Relaxed structures: Pm-3m Pd3Sn(100) on F-43m ZrCoBi(100)

5 cells of Pd3Sn(100) on 4 of ZrCoBi(100), with [02-1] along [01-1]; the film is strained by −2.3% and −2.3% in the plane and +2.6% along its normal. The learned potential PET-MAD placed the film on the substrate, for up to three pairs of terminations. DFT then relaxed up to 6 Å on each side of the interface, with the rest of the substrate held and the rest of the film rigid, and the same atoms of each slab alone.

The interface (32 Bi, 32 Co, 45 Pd, 15 Sn and 32 Zr atoms), relaxed in r2SCAN+rVV10:
156
Lattice="0 8.7221 0 -8.7221 0 0 0 0 50.4" pbc="T T F"
Co -4.36 2.189 7.424
Co -8.721 6.55 7.424
Bi 0.001 0.213 8.412
Bi -8.72 4.162 8.414
Bi -4.36 4.574 8.412
Bi -4.359 8.523 8.414
Zr -6.335 2.188 8.764
Zr -2.384 2.189 8.763
Zr -1.974 6.549 8.764
Zr -6.745 6.55 8.763
Co -6.539 0.005 10.169
Co -2.176 0.006 10.169
Co -6.537 4.367 10.169
Co -2.178 4.366 10.169
Zr -4.36 0.011 11.63
Zr -8.721 4.372 11.63
Zr -4.361 4.358 11.627
Zr 0 8.719 11.627
Bi -6.547 2.185 11.734
Bi -2.176 2.185 11.734
Bi -6.537 6.546 11.734
Bi -2.186 6.546 11.734
Co -4.361 2.18 13.224
Co 0 2.18 13.224
Co -4.361 6.542 13.224
Co 0 6.542 13.224
Bi -4.361 0 14.766
Bi 0 0 14.766
Zr -6.542 2.18 14.766
Zr -2.18 2.18 14.766
Bi -4.361 4.361 14.766
Bi 0 4.361 14.766
Zr -6.542 6.542 14.766
Zr -2.18 6.542 14.766
Co -6.542 0 16.308
Co -2.18 0 16.308
Co -6.542 4.361 16.308
Co -2.18 4.361 16.308
Zr -4.361 0 17.85
Zr 0 0 17.85
Bi -6.542 2.18 17.85
Bi -2.18 2.18 17.85
Zr -4.361 4.361 17.85
Zr 0 4.361 17.85
Bi -6.542 6.542 17.85
Bi -2.18 6.542 17.85
Co -4.361 2.18 19.392
Co 0 2.18 19.392
Co -4.361 6.542 19.392
Co 0 6.542 19.392
Bi -4.361 0 20.934
Bi 0 0 20.934
Zr -6.542 2.18 20.934
Zr -2.18 2.18 20.934
Bi -4.361 4.361 20.934
Bi 0 4.361 20.934
Zr -6.542 6.542 20.934
Zr -2.18 6.542 20.934
Co -6.542 0 22.476
Co -2.18 0 22.476
Co -6.542 4.361 22.476
Co -2.18 4.361 22.476
Zr -4.361 0 24.017
Zr 0 0 24.017
Bi -6.542 2.18 24.017
Bi -2.18 2.18 24.017
Zr -4.361 4.361 24.017
Zr 0 4.361 24.017
Bi -6.542 6.542 24.017
Bi -2.18 6.542 24.017
Co -4.361 2.18 25.559
Co 0 2.18 25.559
Co -4.361 6.542 25.559
Co 0 6.542 25.559
Bi -8.719 0.002 27.115
Zr -6.536 2.183 27.078
Zr -2.187 2.178 27.078
Bi -4.359 4.365 27.112
Bi -0.004 4.359 27.116
Zr -6.545 6.537 27.087
Zr -2.178 6.545 27.087
Bi -4.365 8.718 27.112
Co -6.539 4.365 28.639
Co -2.186 4.367 28.64
Co -6.538 8.715 28.64
Co -2.184 8.717 28.639
Bi -6.5 2.155 30.134
Bi -2.224 2.204 30.134
Zr -0.034 0.05 30.242
Zr -8.691 4.31 30.242
Zr -4.398 4.412 30.238
Bi -2.128 6.515 30.168
Bi -6.597 6.567 30.168
Zr -4.326 8.67 30.238
Co -0.001 2.18 31.377
Co -4.362 6.541 31.431
Pd -4.362 2.18 31.957
Pd -0.001 6.542 32.005
Pd -7.9 0.336 32.898
Pd -1.843 1.379 32.89
Pd -6.881 2.982 32.889
Pd -0.825 4.026 32.898
Pd -3.437 4.689 32.897
Pd -6.176 5.614 32.862
Pd -2.549 7.47 32.861
Pd -5.288 8.393 32.897
Sn -7.85 4.798 34.846
Sn -4.362 6.542 34.778
Sn -0.875 8.285 34.846
Pd -3.533 0.459 34.86
Sn -6.094 1.333 34.897
Pd -0.001 2.181 34.858
Sn -2.631 3.028 34.897
Pd -5.192 3.902 34.86
Pd -1.702 5.713 34.885
Pd -7.023 7.371 34.885
Pd -7.854 0.436 36.889
Pd -1.749 1.297 36.891
Pd -4.363 2.181 36.921
Pd -6.976 3.064 36.891
Pd -0.872 3.925 36.889
Pd -3.482 4.806 36.898
Pd -6.091 5.668 36.896
Pd -0.002 6.542 36.932
Pd -2.634 7.416 36.896
Pd -5.243 8.277 36.898
Pd -3.491 0.437 38.95
Sn -6.107 1.308 38.918
Pd -0.002 2.181 38.95
Sn -2.618 3.052 38.918
Pd -5.235 3.926 38.95
Sn -7.851 4.797 38.918
Pd -1.747 5.67 38.95
Sn -4.362 6.541 38.918
Pd -6.98 7.415 38.95
Sn -0.874 8.285 38.918
Pd -7.848 0.438 40.991
Pd -1.742 1.31 40.989
Pd -4.359 2.182 40.991
Pd -6.975 3.054 40.989
Pd -0.87 3.926 40.991
Pd -3.486 4.798 40.989
Pd -6.103 5.671 40.991
Pd -8.72 6.543 40.989
Pd -2.615 7.415 40.991
Pd -5.231 8.287 40.989
Pd -3.486 0.437 43.014
Sn -6.103 1.308 42.977
Pd -8.719 2.181 43.014
Sn -2.614 3.053 42.977
Pd -5.23 3.926 43.014
Sn -7.847 4.797 42.977
Pd -1.741 5.67 43.014
Sn -4.358 6.542 42.977
Pd -6.974 7.414 43.014
Sn -0.869 8.286 42.977

The strained slab of Pm-3m Pd3Sn(100) alone (45 Pd and 15 Sn atoms), relaxed in r2SCAN+rVV10:
60
Lattice="0 8.7221 0 -8.7221 0 0 0 0 24" pbc="T T F"
Pd -7.851 0.438 6.923
Pd -1.745 1.31 6.923
Pd -4.362 2.182 6.923
Pd -6.978 3.054 6.923
Pd -0.873 3.926 6.923
Pd -3.489 4.799 6.923
Pd -6.106 5.671 6.923
Pd -0.001 6.543 6.923
Pd -2.617 7.415 6.923
Pd -5.234 8.287 6.923
Sn -6.106 1.31 8.842
Sn -2.618 3.054 8.842
Sn -7.851 4.799 8.842
Sn -4.362 6.543 8.842
Sn -0.873 8.288 8.842
Pd -3.49 0.438 8.935
Pd -0.001 2.183 8.935
Pd -5.234 3.927 8.935
Pd -1.745 5.671 8.935
Pd -6.979 7.416 8.935
Pd -7.851 0.439 10.945
Pd -1.745 1.311 10.945
Pd -4.362 2.183 10.945
Pd -6.979 3.055 10.945
Pd -0.873 3.927 10.945
Pd -3.49 4.8 10.945
Pd -6.107 5.672 10.945
Pd -0.001 6.544 10.945
Pd -2.618 7.416 10.945
Pd -5.234 8.288 10.945
Pd -3.491 0.44 12.99
Sn -6.106 1.31 12.958
Pd -0.002 2.184 12.99
Sn -2.618 3.055 12.958
Pd -5.235 3.928 12.99
Sn -7.851 4.799 12.958
Pd -1.746 5.673 12.99
Sn -4.362 6.544 12.958
Pd -6.979 7.417 12.99
Sn -0.873 8.288 12.958
Pd -7.847 0.44 15.031
Pd -1.742 1.312 15.029
Pd -4.359 2.185 15.031
Pd -6.975 3.057 15.029
Pd -0.87 3.929 15.031
Pd -3.486 4.801 15.029
Pd -6.103 5.674 15.031
Pd -8.719 6.545 15.029
Pd -2.614 7.418 15.031
Pd -5.231 8.29 15.029
Sn -6.102 1.311 17.017
Sn -2.613 3.055 17.017
Sn -7.847 4.8 17.017
Sn -4.358 6.544 17.017
Sn -0.869 8.289 17.017
Pd -3.485 0.44 17.054
Pd -8.719 2.184 17.054
Pd -5.23 3.928 17.054
Pd -1.741 5.673 17.054
Pd -6.974 7.417 17.054

The interface (32 Bi, 32 Co, 45 Pd, 15 Sn and 32 Zr atoms), relaxed in r2SCAN+rVV10:
156
Lattice="0 8.7221 0 -8.7221 0 0 0 0 50.4" pbc="T T F"
Co -4.36 2.189 7.333
Co -8.721 6.55 7.333
Bi 0.001 0.213 8.321
Bi -8.72 4.162 8.322
Bi -4.36 4.574 8.321
Bi -4.359 8.523 8.322
Zr -6.335 2.188 8.673
Zr -2.384 2.189 8.672
Zr -1.974 6.549 8.673
Zr -6.745 6.55 8.672
Co -6.539 0.005 10.077
Co -2.176 0.006 10.078
Co -6.537 4.367 10.078
Co -2.178 4.366 10.077
Zr -4.36 0.011 11.538
Zr -8.721 4.372 11.538
Zr -4.361 4.358 11.536
Zr 0 8.719 11.536
Bi -6.547 2.185 11.643
Bi -2.176 2.185 11.643
Bi -6.537 6.546 11.643
Bi -2.186 6.546 11.643
Co -4.361 2.18 13.133
Co 0 2.18 13.133
Co -4.361 6.542 13.133
Co 0 6.542 13.133
Bi -4.361 0 14.675
Bi 0 0 14.675
Zr -6.542 2.18 14.675
Zr -2.18 2.18 14.675
Bi -4.361 4.361 14.675
Bi 0 4.361 14.675
Zr -6.542 6.542 14.675
Zr -2.18 6.542 14.675
Co -6.542 0 16.217
Co -2.18 0 16.217
Co -6.542 4.361 16.217
Co -2.18 4.361 16.217
Zr -4.361 0 17.759
Zr 0 0 17.759
Bi -6.542 2.18 17.759
Bi -2.18 2.18 17.759
Zr -4.361 4.361 17.759
Zr 0 4.361 17.759
Bi -6.542 6.542 17.759
Bi -2.18 6.542 17.759
Co -4.361 2.18 19.301
Co 0 2.18 19.301
Co -4.361 6.542 19.301
Co 0 6.542 19.301
Bi -4.361 0 20.842
Bi 0 0 20.842
Zr -6.542 2.18 20.842
Zr -2.18 2.18 20.842
Bi -4.361 4.361 20.842
Bi 0 4.361 20.842
Zr -6.542 6.542 20.842
Zr -2.18 6.542 20.842
Co -6.542 0 22.384
Co -2.18 0 22.384
Co -6.542 4.361 22.384
Co -2.18 4.361 22.384
Zr -4.361 0 23.926
Zr 0 0 23.926
Bi -6.542 2.18 23.926
Bi -2.18 2.18 23.926
Zr -4.361 4.361 23.926
Zr 0 4.361 23.926
Bi -6.542 6.542 23.926
Bi -2.18 6.542 23.926
Co -4.361 2.18 25.468
Co 0 2.18 25.468
Co -4.361 6.542 25.468
Co 0 6.542 25.468
Bi -4.364 -0.001 27.011
Zr -6.543 2.176 26.984
Zr -2.182 2.183 26.984
Bi -4.361 4.36 27.01
Bi -0.004 4.362 27.029
Zr -6.539 6.534 27
Zr -2.186 6.547 27.001
Bi -8.721 8.719 27.029
Co -2.19 0.008 28.538
Co -6.537 4.347 28.538
Co -2.19 4.37 28.554
Co -6.535 8.708 28.554
Bi -2.213 2.205 30.049
Bi -6.516 2.15 30.051
Zr -4.398 4.399 30.1
Bi -6.607 6.519 30.104
Bi -2.123 6.556 30.106
Zr -4.332 8.675 30.101
Zr 0 4.368 30.152
Zr -0.006 8.707 30.151
Co -0.004 2.175 31.392
Co -4.367 6.535 31.418
Pd -4.363 2.171 32.1
Pd -6.24 5.555 32.912
Pd -2.499 7.513 32.914
Pd -7.892 0.297 32.987
Pd -0.849 4.047 32.986
Sn -1.747 1.353 33.097
Sn -6.989 2.991 33.101
Sn -3.484 4.73 33.062
Sn -0.009 6.533 33.092
Sn -5.258 8.339 33.061
Pd -3.502 0.456 34.948
Pd -4.371 6.533 34.905
Pd -6.121 1.29 34.995
Pd -2.621 3.053 34.993
Pd -5.239 3.888 34.95
Pd -1.771 5.683 35.03
Pd -6.97 7.382 35.031
Pd -0.01 2.172 35.053
Pd -7.858 4.782 35.093
Pd -0.883 8.283 35.094
Pd -4.37 2.171 37.028
Pd -6.067 5.669 37.036
Pd -2.675 7.396 37.035
Pd -7.843 0.427 37.059
Sn -1.757 1.296 37.123
Sn -6.986 3.047 37.123
Pd -0.9 3.916 37.058
Sn -3.508 4.777 37.098
Sn -0.01 6.532 37.123
Sn -5.234 8.288 37.098
Pd -3.499 0.426 39.115
Pd -6.116 1.3 39.112
Pd -0.01 2.171 39.115
Pd -2.627 3.044 39.112
Pd -5.244 3.915 39.115
Pd -7.86 4.789 39.112
Pd -1.755 5.66 39.115
Pd -4.372 6.533 39.112
Pd -6.988 7.404 39.115
Pd -0.883 8.277 39.112
Pd -7.857 0.426 41.126
Pd -4.369 2.171 41.126
Pd -0.88 3.915 41.126
Pd -6.113 5.66 41.126
Pd -2.624 7.404 41.126
Sn -1.751 1.298 41.196
Sn -6.985 3.043 41.196
Sn -3.496 4.787 41.196
Sn -0.007 6.531 41.196
Sn -5.24 8.276 41.196
Pd -3.496 0.424 43.112
Pd -6.111 1.296 43.112
Pd -0.007 2.169 43.112
Pd -2.622 3.04 43.112
Pd -5.24 3.913 43.112
Pd -7.855 4.785 43.112
Pd -1.752 5.657 43.112
Pd -4.367 6.529 43.112
Pd -6.985 7.402 43.112
Pd -0.878 8.274 43.112

The strained slab of Pm-3m Pd3Sn(100) alone (45 Pd and 15 Sn atoms), relaxed in r2SCAN+rVV10:
60
Lattice="0 8.7221 0 -8.7221 0 0 0 0 24" pbc="T T F"
Pd -7.864 0.419 6.894
Pd -4.375 2.163 6.894
Pd -0.886 3.908 6.894
Pd -6.12 5.652 6.894
Pd -2.63 7.397 6.894
Sn -1.758 1.291 7.022
Sn -6.992 3.036 7.022
Sn -3.503 4.78 7.022
Sn -0.014 6.525 7.023
Sn -5.247 8.269 7.023
Pd -3.503 0.419 8.953
Pd -6.12 1.291 8.952
Pd -0.014 2.163 8.952
Pd -2.631 3.036 8.951
Pd -5.247 3.908 8.951
Pd -7.864 4.78 8.953
Pd -1.758 5.652 8.952
Pd -4.375 6.524 8.951
Pd -6.992 7.397 8.953
Pd -0.886 8.269 8.952
Pd -7.864 0.419 10.958
Pd -4.375 2.164 10.957
Pd -0.887 3.908 10.958
Pd -6.119 5.652 10.958
Pd -2.631 7.396 10.958
Sn -1.759 1.292 11.093
Sn -6.992 3.036 11.093
Sn -3.503 4.78 11.093
Sn -0.014 6.525 11.093
Sn -5.248 8.27 11.093
Pd -3.504 0.419 13.058
Pd -6.12 1.292 13.056
Pd -0.015 2.163 13.058
Pd -2.631 3.037 13.056
Pd -5.248 3.908 13.058
Pd -7.865 4.781 13.056
Pd -1.759 5.652 13.058
Pd -4.376 6.526 13.056
Pd -6.992 7.397 13.058
Pd -0.887 8.27 13.056
Pd -7.862 0.419 15.069
Sn -1.756 1.291 15.139
Pd -4.373 2.163 15.069
Sn -6.989 3.035 15.139
Pd -0.884 3.908 15.069
Sn -3.5 4.78 15.139
Pd -6.117 5.652 15.069
Sn -0.011 6.524 15.139
Pd -2.629 7.397 15.069
Sn -5.245 8.268 15.139
Pd -3.501 0.417 17.056
Pd -6.115 1.289 17.055
Pd -0.012 2.161 17.056
Pd -2.627 3.033 17.055
Pd -5.245 3.906 17.056
Pd -7.86 4.777 17.055
Pd -1.756 5.65 17.056
Pd -4.371 6.522 17.055
Pd -6.989 7.395 17.056
Pd -0.882 8.266 17.055
